Relaxed crystal structures

Li4Mn3Sn2O9 (P63cm), relaxed in r2SCAN+U:
{"group": "P6_3cm", "cell": {"a": 5.401, "c": 15.644}, "sites": [["O", "2a", 0, 0, 0], ["O", "4b", "1/3", "2/3", 0.004], ["Mn", "6c", 0.3315, 0, 0.063], ["O", "6c", 0.3472, 0, 0.1936], ["Li", "2a", 0, 0, 0.255], ["Sn", "4b", "1/3", "2/3", 0.2642], ["O", "6c", 0.6402, 0, 0.3367], ["Li", "6c", 0.3239, 0, 0.4202]]}

Li4Mn3Sn2O9 (P63cm), relaxed in HSE06:
{"group": "P6_3cm", "cell": {"a": 5.4, "c": 15.617}, "sites": [["O", "2a", 0, 0, 0], ["O", "4b", "1/3", "2/3", 0.0043], ["Mn", "6c", 0.3313, 0, 0.062], ["O", "6c", 0.3482, 0, 0.1925], ["Li", "2a", 0, 0, 0.2522], ["Sn", "4b", "1/3", "2/3", 0.263], ["O", "6c", 0.6375, 0, 0.3352], ["Li", "6c", 0.3252, 0, 0.4193]]}

Li8Mn3Ti4O15 (Cm), relaxed in r2SCAN+U:
{"group": "Cm", "cell": {"a": 5.172, "b": 8.893, "c": 12.531, "beta": 89.72}, "sites": [["O", "2a", 0, 0, 0], ["O", "4b", -0.0009, 0.3327, 0.0048], ["Mn", "2a", 0.3334, 0, 0.0862], ["Mn", "4b", 0.3332, 0.3358, 0.0864], ["O", "2a", 0.2988, 0, 0.2462], ["O", "4b", 0.3387, 0.3216, 0.2466], ["Li", "2a", 0.6573, 0, 0.3218], ["Ti", "4b", 0.6594, 0.3324, 0.3322], ["O", "2a", 0.0224, 0, 0.4189], ["O", "4b", 0.9771, 0.3191, 0.416], ["Li", "2a", 0.3287, 0, 0.5226], ["Li", "4b", 0.3301, 0.3416, 0.5229], ["O", "2a", 0.6381, 0, 0.6217], ["O", "4b", 0.679, 0.3203, 0.6244], ["Li", "2a", -0.001, 0, 0.712], ["Ti", "4b", -0.0026, 0.3324, 0.7107], ["O", "2a", 0.3607, 0, 0.7963], ["O", "4b", 0.3176, 0.3202, 0.796], ["Li", "2a", 0.672, 0, 0.9009], ["Li", "4b", 0.6643, 0.3355, 0.9026]]}

Na2MnNb2O5 (R3m), relaxed in r2SCAN+U:
{"group": "R3m", "cell": {"a": 2.986, "c": 43.536}, "sites": [["O", "3a", 0, 0, 0], ["Mn", "3a", 0, 0, 0.6902], ["O", "3a", 0, 0, 0.7369], ["Nb", "3a", 0, 0, 0.4328], ["O", "3a", 0, 0, 0.7958], ["Na", "3a", 0, 0, 0.1654], ["O", "3a", 0, 0, 0.5345], ["Nb", "3a", 0, 0, 0.8977], ["O", "3a", 0, 0, 0.5941], ["Na", "3a", 0, 0, 0.2971]]}

Li8Mn3Hf4O15 (Cm), relaxed in r2SCAN+U:
{"group": "Cm", "cell": {"a": 5.438, "b": 9.32, "c": 12.706, "beta": 89.49}, "sites": [["O", "2a", 0, 0, 0], ["O", "4b", -0.0007, 0.3322, 0.0051], ["Mn", "2a", 0.3332, 0, 0.0768], ["Mn", "4b", 0.3312, 0.3353, 0.0777], ["O", "2a", 0.3087, 0, 0.2369], ["O", "4b", 0.3336, 0.3276, 0.238], ["Li", "2a", 0.6538, 0, 0.3057], ["Hf", "4b", 0.6584, 0.3323, 0.3259], ["O", "2a", 0.0208, 0, 0.4175], ["O", "4b", 0.9758, 0.3205, 0.4135], ["Li", "2a", 0.3297, 0, 0.5173], ["Li", "4b", 0.3287, 0.3471, 0.5178], ["O", "2a", 0.6404, 0, 0.616], ["O", "4b", 0.676, 0.3233, 0.6201], ["Li", "2a", 0.0008, 0, 0.711], ["Hf", "4b", -0.0041, 0.3323, 0.709], ["O", "2a", 0.3527, 0, 0.799], ["O", "4b", 0.318, 0.3241, 0.7981], ["Li", "2a", 0.6798, 0, 0.8992], ["Li", "4b", 0.6598, 0.3383, 0.9025]]}

Li8Mn3Sn4O15 (Cm), relaxed in r2SCAN+U:
{"group": "Cm", "cell": {"a": 5.373, "b": 9.24, "c": 12.747, "beta": 89.75}, "sites": [["O", "2a", 0, 0, 0], ["O", "4b", -0.001, 0.3325, 0.0041], ["Mn", "2a", 0.3346, 0, 0.078], ["Mn", "4b", 0.3324, 0.3353, 0.0784], ["O", "2a", 0.3115, 0, 0.2382], ["O", "4b", 0.3345, 0.3278, 0.2387], ["Li", "2a", 0.6571, 0, 0.3152], ["Sn", "4b", 0.6599, 0.3327, 0.3258], ["O", "2a", 0.0179, 0, 0.417], ["O", "4b", 0.9807, 0.3223, 0.4142], ["Li", "2a", 0.3297, 0, 0.5177], ["Li", "4b", 0.3297, 0.3437, 0.5181], ["O", "2a", 0.6422, 0, 0.6165], ["O", "4b", 0.6748, 0.3234, 0.6191], ["Li", "2a", -0.0003, 0, 0.7112], ["Sn", "4b", 0.9968, 0.3327, 0.7089], ["O", "2a", 0.3514, 0, 0.7987], ["O", "4b", 0.3189, 0.3243, 0.7986], ["Li", "2a", 0.6771, 0, 0.9002], ["Li", "4b", 0.6618, 0.3368, 0.9027]]}

Li8Mn3Ti4O15 (Cmc21), relaxed in r2SCAN+U:
{"group": "Cmc2_1", "cell": {"a": 8.894, "b": 5.169, "c": 25.069}, "sites": [["O", "4a", 0, 0.6769, 0], ["O", "8b", 0.3329, 0.6769, 0.0021], ["Mn", "4a", 0, 0.0093, 0.0429], ["Mn", "8b", 0.3352, 0.0127, 0.0431], ["O", "4a", 0, 0.0313, 0.123], ["O", "8b", 0.3216, 0.992, 0.1232], ["Li", "4a", 0, 0.6726, 0.161], ["Ti", "8b", 0.3325, 0.6703, 0.166], ["O", "4a", 0, 0.3067, 0.2093], ["O", "8b", 0.3191, 0.3516, 0.2079], ["Li", "4a", 0, 0.999, 0.2612], ["Li", "8b", 0.3416, 0.9974, 0.2613], ["O", "4a", 0, 0.6885, 0.3107], ["O", "8b", 0.3203, 0.6477, 0.312], ["Li", "4a", 0, 0.3266, 0.356], ["Ti", "8b", 0.3325, 0.3283, 0.3552], ["O", "4a", 0, 0.9642, 0.398], ["O", "8b", 0.3202, 0.0069, 0.3978], ["Li", "4a", 0, 0.6532, 0.4505], ["Li", "8b", 0.3349, 0.6593, 0.4511]]}

Li2MnRh2O5 (P3m1), relaxed in r2SCAN+U:
{"group": "P3m1", "cell": {"a": 3.072, "c": 12.308}, "sites": [["O", "1a", 0, 0, 0], ["Mn", "1b", "1/3", "2/3", 0.0791], ["O", "1b", "1/3", "2/3", 0.2437], ["Rh", "1c", "2/3", "1/3", 0.3273], ["O", "1a", 0, 0, 0.4131], ["Li", "1b", "1/3", "2/3", 0.5172], ["O", "1c", "2/3", "1/3", 0.6189], ["Rh", "1a", 0, 0, 0.7054], ["O", "1b", "1/3", "2/3", 0.7914], ["Li", "1c", "2/3", "1/3", 0.8952]]}

Li8Mn3Sn4O15 (C2/m), relaxed in r2SCAN+U:
{"group": "C2/m", "cell": {"a": 5.33, "b": 46.838, "c": 5.231, "beta": 109.59}, "sites": [["Li", "2a", 0, 0, 0], ["Sn", "4g", 0, 0.0659, 0], ["Mn", "4g", 0, 0.1315, 0], ["Sn", "4g", 0, 0.2004, 0], ["Mn", "4g", 0, 0.2657, 0], ["Sn", "4g", 0, 0.3345, 0], ["Mn", "4g", 0, 0.3996, 0], ["Sn", "4g", 0, 0.4675, 0], ["Li", "4h", 0, 0.0309, 0.5], ["Li", "4h", 0, 0.1027, 0.5], ["Li", "4h", 0, 0.1644, 0.5], ["Li", "4h", 0, 0.237, 0.5], ["Li", "4h", 0, 0.2985, 0.5], ["Li", "4h", 0, 0.371, 0.5], ["Li", "4h", 0, 0.4325, 0.5], ["Li", "2d", 0, 0.5, 0.5], ["O", "4i", 0.2753, 0, 0.7595], ["O", "8j", 0.2495, 0.0638, 0.7671], ["O", "8j", 0.2659, 0.1345, 0.7545], ["O", "8j", 0.2524, 0.1979, 0.7713], ["O", "8j", 0.2659, 0.2685, 0.755], ["O", "8j", 0.2524, 0.3319, 0.7715], ["O", "8j", 0.2656, 0.4027, 0.7571], ["O", "8j", 0.2491, 0.4658, 0.7708]]}

Li8Mn3Sn4O15 (C2/m), relaxed in r2SCAN+U:
{"group": "C2/m", "cell": {"a": 5.353, "b": 46.108, "c": 5.307, "beta": 110.53}, "sites": [["Mn", "2a", 0, 0, 0], ["Sn", "4g", 0, 0.0691, 0], ["Sn", "4g", 0, 0.135, 0], ["Li", "4g", 0, 0.2007, 0], ["Sn", "4g", 0, 0.2662, 0], ["Sn", "4g", 0, 0.3326, 0], ["Li", "4g", 0, 0.3998, 0], ["Mn", "4g", 0, 0.4648, 0], ["Mn", "4h", 0, 0.0354, 0.5], ["Li", "4h", 0, 0.1023, 0.5], ["Li", "4h", 0, 0.1694, 0.5], ["Li", "4h", 0, 0.2318, 0.5], ["Li", "4h", 0, 0.2992, 0.5], ["Li", "4h", 0, 0.3659, 0.5], ["Li", "4h", 0, 0.4263, 0.5], ["Mn", "2d", 0, 0.5, 0.5], ["O", "4i", 0.2573, 0, 0.7437], ["O", "8j", 0.2346, 0.0683, 0.7679], ["O", "8j", 0.2399, 0.1367, 0.767], ["O", "8j", 0.2726, 0.2006, 0.7626], ["O", "8j", 0.2426, 0.2648, 0.7682], ["O", "8j", 0.2418, 0.334, 0.7677], ["O", "8j", 0.2675, 0.3981, 0.7623], ["O", "8j", 0.26, 0.4644, 0.7588]]}
